Relaxed structures: P31c Si3N4(10-10) on Pnnm RuSb2(110)

2 cells of Si3N4(10-10) on 3 of RuSb2(110), with [1-21-3] along [1-11]; the film is strained by +1.0% and −2.0% in the plane and +0.3% along its normal. The learned potential PET-MAD placed the film on the substrate, for up to three pairs of terminations. DFT then relaxed up to 6 Å on each side of the interface, with the rest of the substrate held and the rest of the film rigid, and the same atoms of each slab alone.

The interface (96 N, 30 Ru, 60 Sb and 72 Si atoms), relaxed in r2SCAN+rVV10:
258
Lattice="3.2012 8.9645 0 -9.6037 0 0 0 0 56" pbc="T T F"
Sb -6.402 3.891 7.207
Sb -3.2 3.891 7.207
Sb 0.001 3.891 7.207
Sb -4.799 8.887 8.151
Sb -1.598 8.887 8.151
Sb 1.603 8.887 8.151
Ru -8.003 2.451 8.836
Ru -4.802 2.451 8.836
Ru -1.601 2.451 8.836
Ru -6.402 6.933 8.923
Ru -3.201 6.933 8.923
Ru 0 6.933 8.923
Sb -4.798 4.994 9.733
Sb -1.597 4.994 9.733
Sb 1.604 4.994 9.733
Sb -6.401 1.89 10.897
Sb -3.199 1.89 10.897
Sb 0.002 1.89 10.897
Sb -6.402 8.002 11.295
Sb -3.201 8.002 11.295
Sb 0 8.002 11.295
Sb -4.802 4.89 12.563
Sb -1.601 4.89 12.563
Sb 1.601 4.89 12.563
Ru -6.403 2.922 13.349
Ru -3.201 2.922 13.349
Ru 0 2.922 13.349
Ru -4.802 7.405 13.349
Ru -1.601 7.405 13.349
Ru 1.601 7.405 13.349
Sb -8.003 0.955 14.134
Sb -4.802 0.955 14.134
Sb -1.601 0.955 14.134
Sb -6.402 6.853 15.394
Sb -3.201 6.853 15.394
Sb 0 6.853 15.394
Sb -6.403 3.994 15.755
Sb -3.201 3.994 15.755
Sb 0 3.994 15.755
Sb -8.003 0.928 17.015
Sb -4.802 0.928 17.015
Sb -1.601 0.928 17.015
Ru -8.003 3.442 17.801
Ru -4.802 3.442 17.801
Ru -1.601 3.442 17.801
Ru -6.403 7.925 17.801
Ru -3.201 7.925 17.801
Ru 0 7.925 17.801
Sb -4.802 5.957 18.586
Sb -1.601 5.957 18.586
Sb 1.601 5.957 18.586
Sb -6.403 2.891 19.846
Sb -3.201 2.891 19.846
Sb 0 2.891 19.846
Sb -6.403 0.032 20.207
Sb -3.201 0.032 20.207
Sb 0 0.032 20.207
Sb -4.802 5.93 21.467
Sb -1.601 5.93 21.467
Sb 1.601 5.93 21.467
Ru -6.403 3.962 22.253
Ru -3.201 3.962 22.253
Ru 0 3.962 22.253
Ru -4.802 8.445 22.253
Ru -1.601 8.445 22.253
Ru 1.601 8.445 22.253
Sb -8.003 1.994 23.038
Sb -4.802 1.994 23.038
Sb -1.601 1.994 23.038
Sb -6.406 7.871 24.302
Sb -3.207 7.859 24.317
Sb 0.005 7.89 24.322
Sb -6.404 5.002 24.692
Sb -3.181 4.97 24.732
Sb 0.024 5.025 24.752
Sb -7.851 1.928 25.796
Sb -1.645 1.944 25.803
Sb -4.892 1.843 25.907
Ru -0.013 0.065 26.618
Ru -3.129 0.03 26.706
Ru -4.811 4.371 26.7
Ru -7.944 4.492 26.789
Ru -1.544 4.462 26.948
Ru -3.377 8.914 26.893
Sb -1.579 7.089 27.296
Sb -4.822 6.888 27.367
Sb 1.64 7.104 27.637
Sb 0.193 2.667 28.002
Sb -3.322 2.702 28.286
Sb -6.311 4.348 28.889
Si -7.238 0.463 29.344
Si -1.152 4.864 29.406
Si -4.021 6.433 29.744
N -8.628 1.504 30.036
N -2.371 6.02 29.964
N -1.713 0.449 30.185
N -6.166 1.574 30.309
N -1.099 3.395 30.346
N -5.139 5.262 30.295
N 0.072 5.908 30.296
N -4.205 8.013 30.368
N -7.502 4.029 30.549
Si -0.683 1.634 30.602
N -1.035 8.525 30.707
Si -1.212 6.884 30.949
Si -7.504 2.416 30.999
Si -2.787 0.261 31.44
Si 1.226 5.239 31.406
Si -5.207 0.739 31.461
Si -5.529 5.278 31.998
N -3.844 1.554 32.143
Si -1.118 3.606 32.088
Si -4.362 8.025 32.088
N -7.063 6.077 32.199
N -0.832 1.949 32.354
N 0.222 4.53 32.637
N -4.292 6.367 32.571
N -5.852 8.643 32.634
N -6.252 0.007 32.659
N -7.768 2.234 32.672
N -2.63 4.132 32.652
N -1.492 6.664 32.652
N 0.88 8.165 32.772
N -5.398 3.777 32.865
Si -3.835 2.97 33.114
Si 2.474 7.554 33.11
Si -9.131 1.3 33.209
Si -2.823 5.752 33.214
Si -6.697 3.023 33.743
Si -0.378 7.44 33.724
Si -5.973 0.176 34.335
Si 0.445 4.663 34.334
N -5.977 1.832 34.751
N -3.499 2.877 34.828
N -7.599 4.06 34.761
N 0.398 6.308 34.768
N -6.744 7.411 34.811
N -1.221 8.516 34.759
N -9.169 1.169 34.924
N -2.787 5.636 34.934
N -0.717 3.715 35.235
N -3.918 8.197 35.235
Si -2.392 4.05 35.505
Si -5.594 8.533 35.505
Si -4.795 2.373 35.876
Si 1.607 6.856 35.876
Si 0.006 2.373 36.071
Si -3.195 6.856 36.071
Si -7.194 4.049 36.439
Si -0.792 8.531 36.439
N -5.52 3.715 36.711
N 0.883 8.197 36.711
N -4.356 1.163 37.021
N -7.557 5.645 37.021
N -8.301 2.887 37.096
N -1.899 7.369 37.096
N -1.179 1.824 37.214
N -2.825 4.034 37.19
N -4.38 6.306 37.214
N -6.026 8.516 37.19
Si -1.18 0.167 37.63
Si -4.381 4.65 37.63
Si -1.935 3.002 38.224
Si -5.136 7.484 38.224
Si -4.365 1.301 38.749
Si 2.038 5.784 38.749
Si 0.943 3.034 38.78
Si -2.259 7.517 38.78
N -0.61 3.786 39.028
N -3.811 8.268 39.028
N -3.03 2.239 39.337
N -7.442 4.157 39.31
N -4.63 4.48 39.337
N -6.231 6.722 39.337
N -1.04 8.639 39.31
N 1.772 8.962 39.337
N -5.843 1.916 39.363
N 0.559 6.398 39.363
N -8.611 1.545 39.648
N -2.209 6.028 39.648
Si -7.06 0.793 39.896
Si -5.964 3.541 39.926
Si -0.657 5.275 39.896
Si 0.438 8.023 39.926
Si -0.335 0.761 40.449
Si -3.536 5.243 40.449
Si -2.78 2.408 41.043
Si -5.981 6.89 41.043
N -1.223 1.794 41.483
N -2.778 4.065 41.459
N -4.425 6.276 41.483
N -5.979 8.547 41.459
N -6.699 0.645 41.58
N -0.297 5.128 41.58
N -5.954 3.406 41.653
N 0.449 7.888 41.653
N -3.918 1.474 41.964
N -7.12 5.956 41.964
Si -5.593 1.809 42.234
Si 0.809 6.291 42.234
Si -7.996 0.132 42.605
Si -1.594 4.614 42.605
Si -3.195 0.132 42.8
Si -6.396 4.614 42.8
Si -0.792 1.808 43.168
Si -3.993 6.29 43.168
N -8.721 1.474 43.44
N -2.318 5.956 43.44
N -1.154 3.404 43.749
N -4.356 7.886 43.749
N -1.899 0.646 43.825
N -5.1 5.128 43.825
N -5.998 1.803 43.911
N -7.588 4.062 43.893
N 0.405 6.285 43.911
N -1.186 8.544 43.893
Si -7.554 2.416 44.317
Si -1.151 6.899 44.317
Si -5.111 0.747 44.93
Si 1.291 5.229 44.93
Si -1.124 3.516 45.464
Si -4.325 7.998 45.464
Si -2.257 0.761 45.557
Si -5.458 5.243 45.557
N -3.844 1.454 45.868
N -7.045 5.936 45.868
N -0.987 1.878 45.987
N -7.801 2.266 45.997
N 0.214 4.445 46.006
N -4.188 6.36 45.987
N -1.399 6.748 45.997
N -2.987 8.927 46.006
N -2.437 4.127 46.341
N -5.639 8.61 46.341
Si -9.102 1.291 46.501
N -5.392 3.812 46.498
Si -2.7 5.773 46.501
N 1.011 8.295 46.498
Si -4.312 2.532 47.212
Si -6.747 3.009 47.166
Si 2.091 7.014 47.212
Si -0.344 7.492 47.166
Si -5.915 0.264 47.681
Si 0.487 4.746 47.681
N -5.786 1.867 47.958
N 0.616 6.35 47.958
Si -2.316 3.879 48.146
Si -5.518 8.361 48.146
N -9.073 1.135 48.311
N -7.83 3.721 48.303
N -2.671 5.617 48.311
N -1.428 8.203 48.303
N -3.287 2.658 48.501
N -6.488 7.14 48.501
N -0.671 3.824 48.645
N -3.873 8.307 48.645
Si 0.542 2.682 48.817
Si -2.659 7.164 48.817

The strained slab of P31c Si3N4(10-10) alone (96 N and 72 Si atoms), relaxed in r2SCAN+rVV10:
168
Lattice="3.2012 8.9645 0 -9.6037 0 0 0 0 32" pbc="T T F"
Si -7.479 0.417 6.514
Si -1.077 4.899 6.514
N -8.686 1.552 6.679
N -2.284 6.035 6.679
N -1.698 0.404 6.81
N -4.9 4.887 6.81
N -6.243 1.455 7.024
N -1.088 3.353 7.004
N 0.159 5.937 7.024
N -4.289 7.835 7.004
Si -0.727 1.626 7.18
Si -3.929 6.108 7.18
N -7.392 4.087 7.363
N -0.99 8.569 7.363
Si -7.526 2.484 7.642
Si -1.124 6.966 7.642
Si -2.716 0.272 8.106
Si -5.917 4.754 8.106
Si -5.152 0.748 8.156
Si 1.25 5.23 8.156
N -3.792 1.55 8.818
Si -1.104 3.522 8.819
N -6.993 6.032 8.818
Si -4.306 8.004 8.819
N -0.837 1.87 8.981
N -4.038 6.352 8.981
N -6.2 0.006 9.335
N -7.79 2.18 9.323
N -2.593 4.103 9.335
N 0.203 4.489 9.335
N -1.388 6.662 9.322
N -5.794 8.585 9.335
N -5.449 3.664 9.437
N 0.954 8.146 9.437
Si -3.86 2.984 9.757
Si 2.542 7.466 9.757
Si -9.13 1.253 9.865
Si -2.728 5.735 9.865
Si -6.708 2.966 10.396
Si -0.306 7.448 10.396
Si -5.946 0.157 11.016
Si 0.457 4.639 11.016
N -5.984 1.803 11.439
N -7.592 4.022 11.424
N 0.418 6.285 11.439
N -1.19 8.504 11.424
N -3.516 2.885 11.479
N -6.717 7.367 11.479
N -9.177 1.143 11.584
N -2.774 5.625 11.584
N -0.708 3.693 11.898
N -3.909 8.175 11.898
Si -2.383 4.028 12.169
Si -5.584 8.511 12.169
Si -4.786 2.351 12.539
Si 1.617 6.834 12.539
Si 0.016 2.351 12.734
Si -3.185 6.834 12.734
Si -7.185 4.027 13.102
Si -0.782 8.509 13.102
N -5.51 3.693 13.374
N 0.892 8.175 13.374
N -4.346 1.141 13.684
N -7.547 5.623 13.684
N -8.292 2.865 13.759
N -1.889 7.347 13.759
N -1.17 1.802 13.878
N -2.815 4.012 13.853
N -4.371 6.284 13.878
N -6.017 8.494 13.853
Si -1.171 0.145 14.294
Si -4.372 4.628 14.294
Si -1.926 2.98 14.887
Si -5.127 7.462 14.887
Si -4.355 1.28 15.412
Si 0.952 3.012 15.443
Si 2.047 5.762 15.412
Si -2.249 7.495 15.443
N -0.6 3.764 15.691
N -3.801 8.247 15.691
N -5.834 1.894 16.026
N -3.02 2.217 16
N -7.433 4.135 15.973
N -4.621 4.458 16.001
N 0.569 6.376 16.026
N -6.221 6.7 16
N -1.03 8.617 15.973
N 1.782 8.94 16.001
N -8.602 1.524 16.312
N -2.199 6.006 16.312
Si -7.05 0.771 16.559
Si -5.955 3.519 16.589
Si -0.648 5.253 16.559
Si 0.448 8.002 16.589
Si -0.325 0.739 17.112
Si -3.526 5.221 17.112
Si -2.77 2.386 17.706
Si -5.972 6.868 17.706
N -1.214 1.772 18.146
N -2.769 4.043 18.122
N -4.415 6.254 18.146
N -5.97 8.525 18.122
N -6.69 0.624 18.243
N -0.287 5.106 18.243
N -5.944 3.384 18.317
N 0.458 7.866 18.317
N -3.909 1.452 18.627
N -7.11 5.934 18.627
Si -5.584 1.787 18.898
Si 0.818 6.269 18.898
Si -7.987 0.11 19.268
Si -1.585 4.592 19.268
Si -3.185 0.11 19.463
Si -6.386 4.592 19.463
Si -0.782 1.786 19.831
Si -3.983 6.268 19.831
N -8.711 1.452 20.103
N -2.309 5.934 20.103
N -1.145 3.382 20.413
N -4.346 7.864 20.413
N -1.889 0.624 20.488
N -5.091 5.106 20.488
N -5.988 1.781 20.575
N -7.579 4.04 20.556
N 0.414 6.263 20.575
N -1.176 8.523 20.556
Si -7.544 2.394 20.98
Si -1.142 6.877 20.98
Si -5.102 0.725 21.593
Si 1.301 5.207 21.593
Si -1.114 3.494 22.127
Si -4.315 7.976 22.127
Si -2.248 0.739 22.22
Si -5.449 5.221 22.22
N -3.835 1.432 22.531
N -7.036 5.914 22.531
N -0.977 1.856 22.65
N -7.792 2.244 22.66
N 0.223 4.423 22.669
N -4.178 6.338 22.65
N -1.39 6.726 22.66
N -2.978 8.905 22.669
N -2.428 4.106 23.004
N -5.629 8.588 23.004
Si -9.092 1.269 23.164
N -5.382 3.79 23.162
Si -2.69 5.751 23.164
N 1.02 8.273 23.162
Si -6.737 2.987 23.829
Si -0.335 7.47 23.829
Si -4.302 2.51 23.875
Si 2.1 6.992 23.875
Si -5.906 0.242 24.344
Si 0.497 4.724 24.344
N -5.776 1.845 24.621
N 0.626 6.328 24.621
Si -2.307 3.857 24.809
Si -5.508 8.339 24.809
N -9.063 1.113 24.974
N -7.821 3.699 24.967
N -2.661 5.595 24.974
N -1.418 8.181 24.967
N -3.278 2.636 25.164
N -6.479 7.118 25.164
N -0.662 3.802 25.308
N -3.863 8.285 25.308
Si 0.551 2.66 25.48
Si -2.65 7.142 25.48

The interface (96 N, 30 Ru, 60 Sb and 72 Si atoms), relaxed in r2SCAN+rVV10:
258
Lattice="3.2012 8.9645 0 -9.6037 0 0 0 0 56" pbc="T T F"
Sb -6.402 3.891 6.881
Sb -3.2 3.891 6.881
Sb 0.001 3.891 6.881
Sb -4.799 8.887 7.825
Sb -1.598 8.887 7.825
Sb 1.603 8.887 7.825
Ru -8.003 2.451 8.51
Ru -4.802 2.451 8.51
Ru -1.601 2.451 8.51
Ru -6.402 6.933 8.597
Ru -3.201 6.933 8.597
Ru 0 6.933 8.597
Sb -4.798 4.994 9.407
Sb -1.597 4.994 9.407
Sb 1.604 4.994 9.407
Sb -6.401 1.89 10.571
Sb -3.199 1.89 10.571
Sb 0.002 1.89 10.571
Sb -6.402 8.002 10.969
Sb -3.201 8.002 10.969
Sb 0 8.002 10.969
Sb -4.802 4.89 12.237
Sb -1.601 4.89 12.237
Sb 1.601 4.89 12.237
Ru -6.403 2.922 13.023
Ru -3.201 2.922 13.023
Ru 0 2.922 13.023
Ru -4.802 7.405 13.023
Ru -1.601 7.405 13.023
Ru 1.601 7.405 13.023
Sb -8.003 0.955 13.808
Sb -4.802 0.955 13.808
Sb -1.601 0.955 13.808
Sb -6.402 6.853 15.068
Sb -3.201 6.853 15.068
Sb 0 6.853 15.068
Sb -6.403 3.994 15.429
Sb -3.201 3.994 15.429
Sb 0 3.994 15.429
Sb -8.003 0.928 16.689
Sb -4.802 0.928 16.689
Sb -1.601 0.928 16.689
Ru -8.003 3.442 17.475
Ru -4.802 3.442 17.475
Ru -1.601 3.442 17.475
Ru -6.403 7.925 17.475
Ru -3.201 7.925 17.475
Ru 0 7.925 17.475
Sb -4.802 5.957 18.26
Sb -1.601 5.957 18.26
Sb 1.601 5.957 18.26
Sb -6.403 2.891 19.52
Sb -3.201 2.891 19.52
Sb 0 2.891 19.52
Sb -6.403 0.032 19.881
Sb -3.201 0.032 19.881
Sb 0 0.032 19.881
Sb -4.802 5.93 21.141
Sb -1.601 5.93 21.141
Sb 1.601 5.93 21.141
Ru -6.403 3.962 21.927
Ru -3.201 3.962 21.927
Ru 0 3.962 21.927
Ru -4.802 8.445 21.927
Ru -1.601 8.445 21.927
Ru 1.601 8.445 21.927
Sb -8.003 1.994 22.712
Sb -4.802 1.994 22.712
Sb -1.601 1.994 22.712
Sb -6.413 7.906 23.931
Sb -3.158 7.912 24.008
Sb -0.019 7.937 24.061
Sb -6.41 5.048 24.229
Sb -3.135 5.02 24.346
Sb -0.096 5.08 24.364
Sb -7.949 1.957 25.507
Sb -4.762 1.84 25.64
Sb -1.635 1.987 25.684
Ru -7.957 4.499 26.135
Ru -4.848 4.418 26.229
Ru -9.55 0.064 26.275
Ru -1.695 4.518 26.491
Ru -3.2 8.906 26.462
Ru 0.078 8.884 26.696
Sb -4.797 6.927 26.809
Sb 1.659 6.941 27.094
Sb -1.632 7.019 27.606
Sb -6.582 3.759 28.093
Sb -3.63 3.844 28.333
Sb 0.44 1.353 28.516
N -6.586 0.286 28.728
N -0.343 4.684 28.796
N -4.886 6.846 28.881
N -1.403 2.064 29.021
Si -2.745 0.95 29.194
N -4.186 1.968 29.184
N 1.931 6.455 29.168
Si -1.449 3.682 29.528
Si -6.109 5.833 29.508
Si -4.674 8.411 29.522
Si -5.546 1.103 29.82
Si 0.684 5.488 29.888
Si -1.709 7.131 30.425
Si -8.131 2.61 30.6
N -1.686 8.801 30.849
N -6.538 2.025 30.938
N 1.48 4.3 30.918
N -2.39 0.756 30.991
N -0.188 6.492 30.968
N -5.667 5.462 31.108
N -1.68 3.589 31.214
N -4.813 8.155 31.214
N -2.842 6.174 31.405
N 0.362 1.727 31.598
Si -1.354 1.949 31.712
Si -4.49 6.548 31.767
Si -3.706 0.333 32.031
Si -6.952 4.846 32.099
Si -2.121 4.845 32.295
Si -8.506 0.366 32.359
Si -6.104 2.03 32.634
Si 0.254 6.525 32.649
N -4.432 1.692 32.876
N 1.93 6.177 32.942
N -6.48 3.63 33.228
N -0.105 8.114 33.234
N -7.193 0.878 33.332
N -0.837 5.362 33.319
N -1.79 1.952 33.398
N -3.31 4.281 33.434
N -4.945 6.5 33.436
N 3.109 8.753 33.465
Si -3.317 2.612 33.838
Si -6.516 7.096 33.859
Si -0.873 0.971 34.449
Si -4.065 5.45 34.455
Si -7.596 1.01 35.001
Si -6.501 3.759 34.969
Si -1.194 5.492 35.001
Si -0.099 8.242 34.969
N 0.455 1.762 35.249
N -2.746 6.244 35.249
N -6.377 2.133 35.531
N 0.025 6.615 35.531
N -1.965 0.215 35.557
N -3.566 2.455 35.558
N -7.98 4.374 35.584
N -5.166 4.697 35.557
N -6.767 6.938 35.558
N -1.577 8.856 35.584
N -1.144 4.003 35.869
N -4.345 8.486 35.869
Si -4.899 1.517 36.146
Si 0.407 3.25 36.117
Si 1.503 5.999 36.146
Si -2.794 7.733 36.117
Si -2.471 3.219 36.67
Si -5.672 7.701 36.67
Si -1.715 0.384 37.264
Si -4.916 4.866 37.264
N -1.713 2.04 37.68
N -3.36 4.252 37.704
N -4.914 6.523 37.68
N 3.043 8.734 37.704
N 0.768 3.103 37.801
N -2.433 7.586 37.801
N -4.889 1.382 37.874
N 1.513 5.864 37.874
N -6.055 3.932 38.185
N 0.348 8.414 38.185
Si -7.73 4.267 38.455
Si -1.327 8.749 38.455
Si -0.529 2.59 38.825
Si -3.73 7.072 38.825
Si -5.331 2.59 39.021
Si 1.071 7.072 39.021
Si -2.928 4.266 39.389
Si -6.129 8.748 39.389
N -1.254 3.931 39.661
N -4.455 8.414 39.661
N -0.089 1.379 39.97
N -4.035 3.104 40.045
N -3.291 5.862 39.97
N 2.367 7.586 40.045
N 1.441 4.251 40.14
N -1.76 8.733 40.14
N -6.517 2.041 40.164
N -0.114 6.523 40.164
Si -6.518 0.384 40.58
Si -0.115 4.866 40.58
Si -7.273 3.219 41.174
Si -0.87 7.701 41.174
Si -0.099 1.518 41.698
Si -4.395 3.251 41.73
Si -3.3 6 41.698
Si 2.007 7.733 41.73
N -5.947 4.003 41.978
N 0.455 8.485 41.978
N -6.767 0.214 42.287
N -1.577 2.133 42.313
N -8.367 2.456 42.286
N -3.176 4.374 42.26
N -0.364 4.697 42.287
N -4.779 6.615 42.313
N -1.965 6.938 42.286
N -6.377 8.856 42.26
N -4.345 1.762 42.598
N 2.057 6.245 42.598
Si -2.794 1.009 42.846
Si -5.995 5.492 42.846
Si -1.698 3.758 42.875
Si -4.899 8.24 42.875
Si -5.672 0.977 43.399
Si 0.73 5.46 43.399
Si -8.104 2.568 44
Si -1.701 7.05 44
N 1.495 4.247 44.365
N -1.707 8.729 44.365
N -2.413 0.885 44.509
N -6.546 1.974 44.465
N -5.615 5.367 44.509
N -0.143 6.457 44.465
N -1.658 3.659 44.612
N -4.859 8.141 44.612
N 0.382 1.608 44.907
N -2.819 6.09 44.907
Si -1.262 2.05 45.112
Si -4.463 6.532 45.112
Si -3.731 0.34 45.471
Si -6.932 4.823 45.471
Si -8.575 0.279 45.895
Si -2.173 4.762 45.895
Si -6.126 2.012 46.152
Si 0.276 6.494 46.152
N -4.449 1.623 46.4
N 1.953 6.106 46.4
N -6.481 3.643 46.613
N -0.079 8.125 46.613
N -1.549 2.153 46.757
N -4.75 6.635 46.757
N -7.327 1 46.937
N -0.924 5.482 46.937
N -3.409 4.127 47.073
N 2.993 8.609 47.073
Si -3.158 2.392 47.304
Si -6.36 6.874 47.304
Si -0.943 1.066 47.972
Si -4.144 5.548 47.972
Si -6.477 4.022 48.282
Si -0.075 8.504 48.282
Si -7.837 1.69 48.479
Si -1.434 6.172 48.479
N -2.692 1.086 48.585
N -5.894 5.568 48.585
N 0.231 1.625 48.976
N -2.97 6.107 48.976
N -6.715 2.704 49.18
N -0.313 7.187 49.18

The strained slab of P31c Si3N4(10-10) alone (96 N and 72 Si atoms), relaxed in r2SCAN+rVV10:
168
Lattice="3.2012 8.9645 0 -9.6037 0 0 0 0 33.6" pbc="T T F"
N -1.932 2.679 6.536
N -5.133 7.161 6.536
N -4.568 1.564 6.723
N 1.835 6.047 6.723
N -7.482 1.053 7.143
N -1.079 5.535 7.143
Si -3.044 1.667 7.243
Si -6.246 6.149 7.243
Si -1.676 3.993 7.435
Si -4.877 8.475 7.435
Si -5.737 1.033 7.75
Si 0.665 5.515 7.75
Si -7.948 2.358 8.403
Si -1.546 6.84 8.403
N 1.403 4.092 8.644
N -1.798 8.575 8.645
N -2.524 0.974 8.774
N -5.725 5.457 8.774
N -6.335 2.131 8.959
N 0.067 6.614 8.96
N -1.66 3.605 9.101
N -4.861 8.088 9.101
N 0.357 1.581 9.3
N -2.844 6.064 9.3
Si -1.316 1.974 9.569
Si -4.517 6.457 9.569
Si -3.765 0.249 9.824
Si -6.967 4.731 9.824
Si -8.516 0.307 10.241
Si -2.113 4.789 10.241
Si -6.055 2.022 10.607
Si 0.347 6.504 10.607
N -4.411 1.579 10.811
N 1.991 6.061 10.811
N -6.45 3.634 11.106
N -0.048 8.115 11.106
N -7.216 0.87 11.209
N -0.814 5.352 11.209
N -1.729 1.928 11.255
N -4.93 6.41 11.255
N -3.288 4.208 11.35
N -6.489 8.69 11.351
Si -3.284 2.529 11.719
Si -6.485 7.011 11.719
Si -0.855 0.924 12.326
Si -4.057 5.407 12.326
Si -6.499 3.74 12.845
Si -0.096 8.222 12.845
Si -7.594 0.991 12.877
Si -1.191 5.473 12.877
N 0.458 1.743 13.125
N -2.744 6.225 13.125
N -1.962 0.196 13.433
N -6.375 2.113 13.407
N -3.563 2.436 13.434
N -5.164 4.678 13.433
N 0.028 6.595 13.407
N -6.764 6.918 13.434
N -7.977 4.354 13.46
N -1.575 8.837 13.46
N -1.142 3.984 13.745
N -4.343 8.466 13.745
Si -4.897 1.498 14.022
Si 0.41 3.231 13.993
Si 1.506 5.98 14.022
Si -2.791 7.713 13.993
Si -2.469 3.199 14.546
Si -5.67 7.681 14.546
Si -1.712 0.364 15.14
Si -4.914 4.847 15.14
N -1.711 2.021 15.556
N -3.357 4.232 15.58
N -4.912 6.503 15.556
N 3.045 8.714 15.58
N 0.77 3.084 15.677
N -2.431 7.566 15.677
N -4.886 1.362 15.75
N 1.516 5.845 15.75
N -6.052 3.912 16.061
N 0.35 8.395 16.061
Si -7.727 4.248 16.331
Si -1.325 8.73 16.331
Si -0.527 2.571 16.701
Si -3.728 7.053 16.701
Si -5.329 2.571 16.897
Si 1.074 7.053 16.897
Si -2.926 4.247 17.265
Si -6.127 8.729 17.265
N -1.251 3.912 17.537
N -4.452 8.394 17.537
N -0.087 1.36 17.846
N -3.288 5.842 17.846
N -4.033 3.084 17.922
N 2.37 7.567 17.922
N -6.514 2.022 18.04
N 1.444 4.231 18.016
N -0.112 6.504 18.04
N -1.757 8.714 18.016
Si -6.515 0.365 18.456
Si -0.113 4.847 18.456
Si -7.27 3.2 19.05
Si -0.868 7.682 19.05
Si -0.096 1.499 19.574
Si -4.393 3.232 19.606
Si -3.298 5.981 19.574
Si 2.01 7.714 19.606
N -5.945 3.984 19.854
N 0.458 8.466 19.854
N -3.173 4.354 20.136
N -6.375 8.837 20.136
N -6.764 0.195 20.163
N -1.575 2.113 20.189
N -8.365 2.437 20.162
N -0.362 4.677 20.163
N -4.776 6.596 20.189
N -1.962 6.919 20.162
N -4.343 1.743 20.474
N 2.06 6.225 20.474
Si -2.791 0.99 20.722
Si -5.992 5.472 20.722
Si -1.696 3.739 20.751
Si -4.897 8.221 20.751
Si -5.67 0.958 21.275
Si 0.733 5.44 21.275
Si -8.101 2.549 21.876
Si -1.699 7.031 21.876
N 1.497 4.227 22.241
N -1.704 8.71 22.241
N -6.543 1.955 22.341
N -0.141 6.437 22.341
N -2.411 0.866 22.385
N -5.612 5.348 22.385
N -1.656 3.639 22.488
N -4.857 8.121 22.488
N 0.385 1.589 22.783
N -2.816 6.071 22.783
Si -1.26 2.03 22.988
Si -4.461 6.512 22.988
Si -3.728 0.321 23.347
Si -6.929 4.803 23.347
Si -8.573 0.26 23.771
Si -2.17 4.742 23.771
Si -6.124 1.993 24.028
Si 0.279 6.475 24.028
N -4.447 1.604 24.276
N 1.956 6.086 24.276
N -6.479 3.624 24.489
N -0.077 8.106 24.489
N -1.546 2.134 24.633
N -4.747 6.616 24.633
N -7.324 0.981 24.813
N -0.922 5.463 24.813
N -3.407 4.108 24.949
N 2.996 8.59 24.949
Si -3.156 2.373 25.18
Si -6.357 6.855 25.18
Si -0.94 1.047 25.848
Si -4.141 5.529 25.848
Si -6.475 4.002 26.158
Si -0.072 8.485 26.158
Si -7.834 1.67 26.355
Si -1.432 6.152 26.355
N -2.69 1.067 26.461
N -5.891 5.549 26.461
N 0.234 1.606 26.852
N -2.967 6.088 26.852
N -6.713 2.685 27.056
N -0.31 7.167 27.056
